Relaxed structures from a DFT study of an adlayer of tmm on Ru(10-11)

They can include metastable forms and reference structures, such as a clean host or a free molecule. Learned potentials proposed many of the starting structures, and made any amorphous part.

A slab (C12H18Ru56), relaxed in rev-vdW-DF2 with the first 28 atoms held:
86
Lattice="9.7555 0 0 -4.8777 9.4871 0 0 0 25" pbc="T T F"
Ru 3.493 0 6
Ru 8.371 1.355 6
Ru 3.493 2.711 6
Ru -1.385 4.066 6
Ru 3.493 5.421 6
Ru -1.385 6.777 6
Ru 3.493 8.132 6
Ru 0.866 0 6.343
Ru 5.743 1.355 6.343
Ru 0.866 2.711 6.343
Ru 5.744 4.066 6.343
Ru 0.866 5.421 6.343
Ru 5.744 6.777 6.343
Ru 0.866 8.132 6.343
Ru 7.241 0 8.058
Ru 2.363 1.355 8.058
Ru 7.241 2.711 8.058
Ru 2.363 4.066 8.058
Ru -2.515 5.421 8.058
Ru 2.363 6.777 8.058
Ru -2.515 8.132 8.058
Ru 4.614 0 8.401
Ru -0.264 1.355 8.401
Ru 4.614 2.711 8.401
Ru -0.264 4.066 8.401
Ru 4.614 5.421 8.401
Ru -0.264 6.777 8.401
Ru 4.614 8.132 8.401
Ru 1.198 0.003 10.131
Ru 1.215 2.716 10.138
Ru 6.069 4.069 10.146
Ru 6.093 6.779 10.129
Ru 1.22 8.14 10.132
Ru 6.095 1.366 10.153
Ru 1.222 5.434 10.157
Ru 8.374 0.005 10.519
Ru 3.491 1.378 10.509
Ru 8.344 2.711 10.496
Ru 3.479 4.054 10.521
Ru -1.389 5.433 10.496
Ru 3.481 6.806 10.475
Ru -1.399 8.132 10.474
Ru 0.11 4.071 12.126
Ru 5.003 5.443 12.128
Ru 0.139 9.484 12.123
Ru 0.156 1.385 12.157
Ru 4.98 2.741 12.212
Ru 0.073 6.788 12.175
Ru 5.003 8.153 12.206
Ru 2.339 2.722 12.409
Ru -2.545 6.755 12.382
Ru 2.356 8.159 12.419
Ru 7.261 1.334 12.47
Ru 7.296 4.096 12.475
Ru -2.423 9.459 12.463
Ru 2.355 5.435 12.567
C 0.966 1.455 14.192
C 0.073 6.725 14.319
C 2.573 6.841 14.325
C 5.206 8.501 14.341
C 1.358 0.054 14.421
C 4.928 2.978 14.356
H 1.78 2.146 14.507
C 6.358 2.786 14.525
C 1.511 4.646 14.513
C 1.367 6.068 14.478
H 2.417 7.949 14.464
C 6.884 1.436 14.589
C 7.22 3.939 14.626
H 4.573 3.976 14.645
H 0.582 4.072 14.634
C -2.162 9.203 14.647
H 0.034 1.789 14.678
H -0.777 6.149 14.709
H 0.076 7.757 14.691
H 4.227 8.857 14.681
H 4.303 2.177 14.767
H 3.496 6.513 14.808
H 5.495 7.568 14.847
H 6.156 0.682 14.914
H 3.41 0.471 15.023
H -1.536 3.746 15.036
H 2.367 4.216 15.041
H 6.753 4.844 15.034
H -1.947 8.185 14.978
H 7.85 1.33 15.101

A slab (C16H24Ru56), relaxed in rev-vdW-DF2 with the first 28 atoms held:
96
Lattice="9.7555 0 0 -4.8777 9.4871 0 0 0 25" pbc="T T F"
Ru 3.493 0 6
Ru 8.371 1.355 6
Ru 3.493 2.711 6
Ru -1.385 4.066 6
Ru 3.493 5.421 6
Ru -1.385 6.777 6
Ru 3.493 8.132 6
Ru 0.866 0 6.343
Ru 5.743 1.355 6.343
Ru 0.866 2.711 6.343
Ru 5.744 4.066 6.343
Ru 0.866 5.421 6.343
Ru 5.744 6.777 6.343
Ru 0.866 8.132 6.343
Ru 7.241 0 8.058
Ru 2.363 1.355 8.058
Ru 7.241 2.711 8.058
Ru 2.363 4.066 8.058
Ru -2.515 5.421 8.058
Ru 2.363 6.777 8.058
Ru -2.515 8.132 8.058
Ru 4.614 0 8.401
Ru -0.264 1.355 8.401
Ru 4.614 2.711 8.401
Ru -0.264 4.066 8.401
Ru 4.614 5.421 8.401
Ru -0.264 6.777 8.401
Ru 4.614 8.132 8.401
Ru 6.08 1.347 10.1
Ru 1.202 2.706 10.126
Ru 1.206 5.433 10.14
Ru 1.203 8.143 10.087
Ru 1.212 0.013 10.159
Ru 6.098 4.066 10.16
Ru 6.098 6.793 10.163
Ru 8.318 0.009 10.502
Ru 3.482 1.381 10.507
Ru -1.389 2.711 10.502
Ru 3.46 4.073 10.504
Ru -1.379 5.446 10.484
Ru 3.446 6.783 10.494
Ru -1.384 8.162 10.493
Ru 5.051 2.715 12.143
Ru 4.998 5.447 12.137
Ru 4.991 8.145 12.123
Ru 5.048 0.035 12.181
Ru 0.164 1.362 12.154
Ru 0.132 4.049 12.166
Ru 0.109 6.814 12.182
Ru 7.258 4.037 12.427
Ru 7.309 1.362 12.504
Ru 2.441 2.671 12.49
Ru 2.404 5.412 12.484
Ru -2.551 6.731 12.474
Ru 2.398 8.138 12.51
Ru -2.472 9.419 12.514
H 4.922 8.467 13.941
H 0.058 1.271 14.028
H 4.816 5.838 13.991
H 5.135 3.464 14.145
C 3.781 8.317 14.125
C 8.655 1.304 14.153
C 5.948 6.06 14.172
C 4.747 0.515 14.281
C 6.244 3.606 14.284
C 0.04 4.176 14.299
C 0.132 6.671 14.318
C 0.814 5.392 14.4
C 3.312 0.773 14.466
C 2.829 2.149 14.54
H 5.371 1.342 14.632
H -1.002 4.312 14.604
C 2.225 5.36 14.646
H -0.909 6.637 14.671
C -2.47 9.182 14.689
C 8.262 0.058 14.837
H 8.497 2.199 14.763
H 0.503 3.311 14.77
H 5.902 6.976 14.774
H 3.739 7.431 14.764
H 0.7 7.476 14.793
H 0.197 9.089 14.78
H 6.616 2.764 14.88
C 6.452 4.912 14.948
H 3.577 2.836 14.959
H -2.045 8.227 15.003
H 1.889 2.23 15.102
H 2.634 4.444 15.066
H 2.622 6.258 15.121
H -3.427 9.422 15.167
C 7.596 0.039 16.021
C 7.059 5.047 16.153
H 7.311 0.962 16.529
H 2.431 8.586 16.497
H -2.55 6.03 16.605
H 7.425 4.183 16.71

A slab (C16H24Ru56), relaxed in rev-vdW-DF2 with the first 28 atoms held:
96
Lattice="9.7555 0 0 -4.8777 9.4871 0 0 0 25" pbc="T T F"
Ru 3.493 0 6
Ru 8.371 1.355 6
Ru 3.493 2.711 6
Ru -1.385 4.066 6
Ru 3.493 5.421 6
Ru -1.385 6.777 6
Ru 3.493 8.132 6
Ru 0.866 0 6.343
Ru 5.743 1.355 6.343
Ru 0.866 2.711 6.343
Ru 5.744 4.066 6.343
Ru 0.866 5.421 6.343
Ru 5.744 6.777 6.343
Ru 0.866 8.132 6.343
Ru 7.241 0 8.058
Ru 2.363 1.355 8.058
Ru 7.241 2.711 8.058
Ru 2.363 4.066 8.058
Ru -2.515 5.421 8.058
Ru 2.363 6.777 8.058
Ru -2.515 8.132 8.058
Ru 4.614 0 8.401
Ru -0.264 1.355 8.401
Ru 4.614 2.711 8.401
Ru -0.264 4.066 8.401
Ru 4.614 5.421 8.401
Ru -0.264 6.777 8.401
Ru 4.614 8.132 8.401
Ru 1.227 2.721 10.145
Ru 1.197 5.446 10.105
Ru 1.199 8.13 10.105
Ru -3.667 9.477 10.125
Ru 6.086 1.359 10.151
Ru 6.079 4.079 10.161
Ru 6.091 6.784 10.16
Ru 8.334 -0.001 10.498
Ru 3.491 1.35 10.489
Ru 8.341 2.718 10.484
Ru 3.487 4.064 10.522
Ru -1.408 5.43 10.515
Ru 3.446 6.775 10.511
Ru -1.407 8.114 10.487
Ru 0.162 1.339 12.111
Ru 0.151 4.07 12.133
Ru 5.036 8.143 12.133
Ru 0.155 9.471 12.136
Ru 5.001 2.689 12.192
Ru 5.024 5.438 12.172
Ru 0.191 6.771 12.162
Ru 2.371 2.764 12.425
Ru 2.382 0.095 12.54
Ru 7.3 1.352 12.47
Ru 7.29 4.079 12.476
Ru 2.428 5.426 12.532
Ru -2.486 6.793 12.521
Ru 2.439 8.168 12.507
H -0.053 1.203 13.981
H 4.959 5.609 14.031
H 4.975 8.02 13.963
H 0.056 9.303 14.015
C 1.23 3.591 14.13
H 0.085 3.651 14.053
C 3.821 8.096 14.141
C -1.074 9.047 14.061
C 1.089 1.069 14.162
C 3.797 5.615 14.168
C 5.018 2.559 14.332
C 0.05 6.816 14.319
C -1.176 7.597 14.314
C 6.454 2.579 14.519
C 7.186 1.358 14.636
C 7.101 3.863 14.605
H 4.524 1.662 14.693
H 4.528 3.443 14.73
H 1.545 4.469 14.713
H -0.07 5.815 14.747
C -2.434 7.049 14.694
H 0.917 7.333 14.749
H 1.091 0.207 14.845
C 1.558 2.313 14.829
H 3.612 4.746 14.809
H 3.721 8.998 14.75
H 3.46 0.189 14.898
C 3.489 6.869 14.882
H 6.625 0.49 15
H 6.438 4.634 15.002
H 8.174 1.454 15.103
H -1.665 3.871 15.084
H -3.191 7.751 15.058
H -2.408 6.115 15.249
C 2.214 2.297 16.018
C 2.921 6.887 16.115
H 2.418 1.361 16.541
H 2.552 3.217 16.498
H 2.655 5.965 16.634
H 2.696 7.828 16.621

A slab (C16H24Ru56), relaxed in rev-vdW-DF2 with the first 28 atoms held:
96
Lattice="9.7555 0 0 -4.8777 9.4871 0 0 0 25" pbc="T T F"
Ru 3.493 0 6
Ru 8.371 1.355 6
Ru 3.493 2.711 6
Ru -1.385 4.066 6
Ru 3.493 5.421 6
Ru -1.385 6.777 6
Ru 3.493 8.132 6
Ru 0.866 0 6.343
Ru 5.743 1.355 6.343
Ru 0.866 2.711 6.343
Ru 5.744 4.066 6.343
Ru 0.866 5.421 6.343
Ru 5.744 6.777 6.343
Ru 0.866 8.132 6.343
Ru 7.241 0 8.058
Ru 2.363 1.355 8.058
Ru 7.241 2.711 8.058
Ru 2.363 4.066 8.058
Ru -2.515 5.421 8.058
Ru 2.363 6.777 8.058
Ru -2.515 8.132 8.058
Ru 4.614 0 8.401
Ru -0.264 1.355 8.401
Ru 4.614 2.711 8.401
Ru -0.264 4.066 8.401
Ru 4.614 5.421 8.401
Ru -0.264 6.777 8.401
Ru 4.614 8.132 8.401
Ru 6.079 1.359 10.091
Ru 6.085 4.07 10.139
Ru 6.078 6.792 10.125
Ru 1.202 8.155 10.1
Ru 1.211 0.001 10.157
Ru 1.221 2.707 10.163
Ru 1.222 5.435 10.156
Ru 8.322 0.003 10.503
Ru 3.492 1.336 10.493
Ru 8.327 2.716 10.496
Ru 3.501 4.053 10.485
Ru -1.416 5.425 10.502
Ru 3.489 6.787 10.504
Ru -1.401 8.116 10.505
Ru 0.114 1.349 12.124
Ru 0.123 4.047 12.134
Ru 0.171 6.779 12.138
Ru 4.996 2.684 12.177
Ru 5.01 5.445 12.167
Ru 5.042 8.135 12.152
Ru 0.17 9.462 12.177
Ru 2.379 5.462 12.422
Ru 2.405 0.078 12.507
Ru 7.279 1.361 12.51
Ru 2.331 2.768 12.473
Ru 7.285 4.085 12.486
Ru -2.438 6.826 12.488
Ru 2.426 8.139 12.506
H 0.046 1.023 13.944
H -0.068 3.663 13.988
H 4.943 8.218 14.027
C 8.661 1.167 14.126
H 0.246 6.041 14.136
C 3.785 8.179 14.149
C 1.065 3.446 14.168
C 5.04 2.821 14.314
C 4.93 5.315 14.301
C 1.356 5.903 14.274
C -0.134 8.991 14.28
C 5.712 4.104 14.402
C -2.055 7.358 14.54
C -1.57 8.733 14.46
C 7.122 4.143 14.649
H 3.889 5.171 14.605
H 0.489 8.167 14.636
C 2.405 0.327 14.681
H 4 2.842 14.672
H 5.066 0.42 14.778
H 5.618 2.017 14.781
H 8.612 2.051 14.767
H 1.022 2.532 14.773
H 5.386 6.182 14.776
H 3.627 7.282 14.755
C 3.382 9.423 14.83
C 1.571 4.598 14.936
H 1.728 6.745 14.871
H 2.832 1.282 14.994
H -1.308 6.673 14.963
H 7.525 3.249 15.126
H -2.227 5.062 15.066
H -2.996 7.281 15.102
H 1.448 0.091 15.16
C 2.705 9.438 16.009
C 2.188 4.467 16.137
H 7.293 0.889 16.486
H 2.413 8.513 16.51
H 2.34 3.485 16.591
H 2.556 5.334 16.689

A slab (C20H30Ru56), relaxed in rev-vdW-DF2 with the first 28 atoms held:
106
Lattice="9.7555 0 0 -4.8777 9.4871 0 0 0 25" pbc="T T F"
Ru 3.493 0 6
Ru 8.371 1.355 6
Ru 3.493 2.711 6
Ru -1.385 4.066 6
Ru 3.493 5.421 6
Ru -1.385 6.777 6
Ru 3.493 8.132 6
Ru 0.866 0 6.343
Ru 5.743 1.355 6.343
Ru 0.866 2.711 6.343
Ru 5.744 4.066 6.343
Ru 0.866 5.421 6.343
Ru 5.744 6.777 6.343
Ru 0.866 8.132 6.343
Ru 7.241 0 8.058
Ru 2.363 1.355 8.058
Ru 7.241 2.711 8.058
Ru 2.363 4.066 8.058
Ru -2.515 5.421 8.058
Ru 2.363 6.777 8.058
Ru -2.515 8.132 8.058
Ru 4.614 0 8.401
Ru -0.264 1.355 8.401
Ru 4.614 2.711 8.401
Ru -0.264 4.066 8.401
Ru 4.614 5.421 8.401
Ru -0.264 6.777 8.401
Ru 4.614 8.132 8.401
Ru 6.087 1.335 10.119
Ru 1.22 2.71 10.138
Ru 6.084 4.078 10.138
Ru 1.212 5.432 10.139
Ru 6.086 6.789 10.136
Ru 1.219 8.151 10.15
Ru -3.695 9.482 10.101
Ru 8.334 0.005 10.506
Ru 3.473 1.345 10.491
Ru 8.349 2.732 10.5
Ru 3.487 4.067 10.492
Ru -1.404 5.423 10.489
Ru 3.486 6.782 10.531
Ru -1.424 8.139 10.504
Ru 0.147 1.353 12.111
Ru 5.062 2.659 12.116
Ru 0.146 6.814 12.118
Ru 0.195 9.473 12.133
Ru 0.145 4.109 12.173
Ru 5.001 5.405 12.19
Ru 5.033 8.142 12.16
Ru 2.383 2.713 12.44
Ru 2.346 5.407 12.413
Ru 2.434 0.03 12.49
Ru 7.319 4.11 12.479
Ru -2.457 6.802 12.472
Ru 7.305 1.363 12.574
Ru 2.446 8.048 12.739
H 0.299 1.126 13.856
H 5.14 8.266 13.963
C 8.872 1.245 14.066
C 0.775 4.839 14.093
C 5.627 2.517 14.161
H 1.776 5.446 14.182
C 3.977 8.256 14.229
H -0.317 9.193 14.186
C 3.523 0.092 14.287
C 4.993 4.949 14.289
H 0.342 7.509 14.312
C 6.017 3.913 14.386
H 6.42 1.798 14.5
C 2.041 2.764 14.548
H 3.991 4.561 14.494
H 0.059 5.561 14.508
C -2.295 7.254 14.559
C 1.361 7.823 14.626
H -0.873 2.164 14.654
H 4.702 2.211 14.655
C 7.376 4.181 14.667
H 3.58 1.06 14.774
H -1.318 6.779 14.77
C 8.657 0.066 14.918
H 3.037 3.084 14.907
H 5.203 5.854 14.863
H 3.95 7.409 14.921
H 1.284 8.897 14.86
H 1.842 1.777 14.973
C 1.015 3.72 15.019
C -2.236 8.656 15.017
H 7.962 3.356 15.058
H -2.092 5.134 15.088
H -3.064 6.72 15.128
H 3.229 5.816 15.659
C 1.549 7.163 15.991
C -2.964 9.061 16.096
C 8.313 0.211 16.221
C 0.403 3.608 16.218
C 2.504 6.226 16.35
H 1.982 0.582 16.503
H 8.181 1.208 16.649
H -0.292 4.368 16.581
H -3.621 8.363 16.617
H -0.149 8.309 16.738
H 0.61 2.761 16.875
H 3.277 8.844 16.877
C 0.621 7.567 16.952
H 2.53 5.842 17.371
H 0.643 7.135 17.955

A slab (C20H30Ru56), relaxed in rev-vdW-DF2 with the first 28 atoms held:
106
Lattice="9.7555 0 0 -4.8777 9.4871 0 0 0 25" pbc="T T F"
Ru 3.493 0 6
Ru 8.371 1.355 6
Ru 3.493 2.711 6
Ru -1.385 4.066 6
Ru 3.493 5.421 6
Ru -1.385 6.777 6
Ru 3.493 8.132 6
Ru 0.866 0 6.343
Ru 5.743 1.355 6.343
Ru 0.866 2.711 6.343
Ru 5.744 4.066 6.343
Ru 0.866 5.421 6.343
Ru 5.744 6.777 6.343
Ru 0.866 8.132 6.343
Ru 7.241 0 8.058
Ru 2.363 1.355 8.058
Ru 7.241 2.711 8.058
Ru 2.363 4.066 8.058
Ru -2.515 5.421 8.058
Ru 2.363 6.777 8.058
Ru -2.515 8.132 8.058
Ru 4.614 0 8.401
Ru -0.264 1.355 8.401
Ru 4.614 2.711 8.401
Ru -0.264 4.066 8.401
Ru 4.614 5.421 8.401
Ru -0.264 6.777 8.401
Ru 4.614 8.132 8.401
Ru 1.21 2.727 10.133
Ru 6.077 4.071 10.13
Ru 1.23 5.43 10.136
Ru 1.203 8.131 10.12
Ru 1.227 0.001 10.152
Ru 6.098 1.356 10.167
Ru 6.1 6.776 10.172
Ru -1.371 2.736 10.447
Ru 3.477 1.359 10.511
Ru 3.479 4.075 10.491
Ru -1.355 5.42 10.504
Ru 3.479 6.771 10.494
Ru -1.389 8.112 10.482
Ru 3.492 9.475 10.466
Ru 0.148 1.375 12.134
Ru 5.003 2.672 12.14
Ru 4.967 0.052 12.159
Ru 0.136 4.049 12.209
Ru 5.027 5.372 12.198
Ru 0.121 6.808 12.191
Ru 4.948 8.054 12.193
Ru 7.265 4.032 12.342
Ru 2.362 8.193 12.372
Ru 2.279 0.024 12.515
Ru 2.438 2.747 12.465
Ru 2.397 5.467 12.487
Ru -2.484 6.762 12.478
Ru 7.334 1.378 12.58
H 0.148 1.565 13.984
H 5.069 2.059 14.007
C 4.931 0.926 14.122
H -1.445 8.928 14.09
C 0.965 0.745 14.152
H 7.039 3.9 14.159
H -0.893 4.893 14.225
C 4.646 7.366 14.24
C -2.156 8.077 14.209
H 2.347 8.466 14.207
C 7.265 0.133 14.297
C 7.408 2.818 14.288
C -0.235 4.024 14.334
C 5.109 4.968 14.335
C 4.13 6.004 14.321
C 0.036 6.945 14.32
H 3.97 0.896 14.635
C 2.512 2.627 14.592
C 2.742 5.793 14.59
H 0.531 7.88 14.597
H -4.462 9.417 14.619
H 4.786 3.978 14.652
H 5.638 7.357 14.676
H 1.827 3.438 14.806
H 6.07 5.271 14.755
H 0.561 6.128 14.792
C -1.345 7.019 14.799
H 4.02 8.07 14.789
H 8.162 0.285 14.918
H 0.608 4.339 14.949
H -2.95 8.348 14.893
C 6.002 0.433 15.016
H 6.629 2.462 14.971
C -1.076 3.029 15.005
H 2.264 6.677 15.011
C 1.887 1.392 15.102
H 3.46 2.851 15.098
H 2.512 4.895 15.164
C -1.826 6.286 15.85
C -0.85 2.528 16.242
H -2.83 6.458 16.246
C 5.826 0.222 16.337
C 2.122 0.893 16.337
H -1.207 5.556 16.372
H 1.606 0.008 16.718
H 8.161 1.906 16.743
H 4.872 0.434 16.823
H 0.077 2.733 16.776
H 2.821 1.39 17.013
H 1.749 9.293 16.953

A slab (C20H30Ru56, net moment 1 μB), relaxed in rev-vdW-DF2 with the first 28 atoms held:
106
Lattice="9.7555 0 0 -4.8777 9.4871 0 0 0 25" pbc="T T F"
Ru 3.493 0 6
Ru 8.371 1.355 6
Ru 3.493 2.711 6
Ru -1.385 4.066 6
Ru 3.493 5.421 6
Ru -1.385 6.777 6
Ru 3.493 8.132 6
Ru 0.866 0 6.343
Ru 5.743 1.355 6.343
Ru 0.866 2.711 6.343
Ru 5.744 4.066 6.343
Ru 0.866 5.421 6.343
Ru 5.744 6.777 6.343
Ru 0.866 8.132 6.343
Ru 7.241 0 8.058
Ru 2.363 1.355 8.058
Ru 7.241 2.711 8.058
Ru 2.363 4.066 8.058
Ru -2.515 5.421 8.058
Ru 2.363 6.777 8.058
Ru -2.515 8.132 8.058
Ru 4.614 0 8.401
Ru -0.264 1.355 8.401
Ru 4.614 2.711 8.401
Ru -0.264 4.066 8.401
Ru 4.614 5.421 8.401
Ru -0.264 6.777 8.401
Ru 4.614 8.132 8.401
Ru 6.087 1.334 10.121
Ru 1.221 2.711 10.137
Ru 6.085 4.077 10.138
Ru 1.213 5.432 10.139
Ru 6.086 6.789 10.133
Ru -3.694 9.483 10.1
Ru 1.22 8.152 10.152
Ru 8.334 0.004 10.507
Ru 3.474 1.345 10.492
Ru -1.405 2.733 10.501
Ru 3.489 4.067 10.492
Ru -1.404 5.422 10.487
Ru 3.488 6.783 10.531
Ru -1.423 8.138 10.503
Ru 0.147 1.353 12.11
Ru 5.064 2.661 12.116
Ru 0.149 6.813 12.116
Ru 0.193 9.47 12.14
Ru 0.149 4.109 12.175
Ru 5.003 5.406 12.188
Ru 5.034 8.142 12.16
Ru 2.385 2.714 12.438
Ru 2.348 5.409 12.413
Ru 2.431 0.028 12.488
Ru 7.322 4.111 12.479
Ru -2.455 6.801 12.467
Ru 7.307 1.364 12.576
Ru 2.449 8.046 12.751
H 0.307 1.146 13.854
H 5.164 8.264 13.956
C 8.876 1.243 14.067
C 0.789 4.84 14.098
C 5.641 2.527 14.158
H 1.788 5.449 14.186
C 4 8.253 14.228
H -0.27 9.2 14.152
C 3.564 0.096 14.255
C 5.009 4.958 14.29
C 6.033 3.922 14.386
H 0.368 7.512 14.358
H 6.434 1.806 14.495
C 2.057 2.764 14.546
H 4.007 4.574 14.498
H 0.073 5.562 14.514
C -2.266 7.26 14.548
H 3.622 1.065 14.739
H -0.875 2.16 14.658
H 4.72 2.224 14.662
C 7.391 4.189 14.668
C 1.385 7.826 14.665
H -1.295 6.772 14.755
C 8.689 0.06 14.922
H 3.053 3.091 14.898
H 5.224 5.864 14.862
H 3.978 7.402 14.913
H 1.316 8.902 14.889
H 1.865 1.776 14.973
C 1.028 3.717 15.02
C -2.186 8.663 15
H 7.98 3.365 15.056
H -2.076 5.143 15.088
H -3.038 6.739 15.126
H 3.247 5.808 15.696
C 1.581 7.17 16.032
C -2.891 9.075 16.091
C 8.382 0.2 16.234
C 0.414 3.598 16.216
C 2.524 6.222 16.388
H 2.072 0.596 16.498
H -0.282 4.355 16.583
H -3.545 8.384 16.625
H 8.246 1.194 16.666
H -0.103 8.335 16.794
H 0.621 2.748 16.87
H 3.371 8.829 16.89
C 0.663 7.588 17.004
H 2.541 5.83 17.406
H 0.696 7.163 18.009
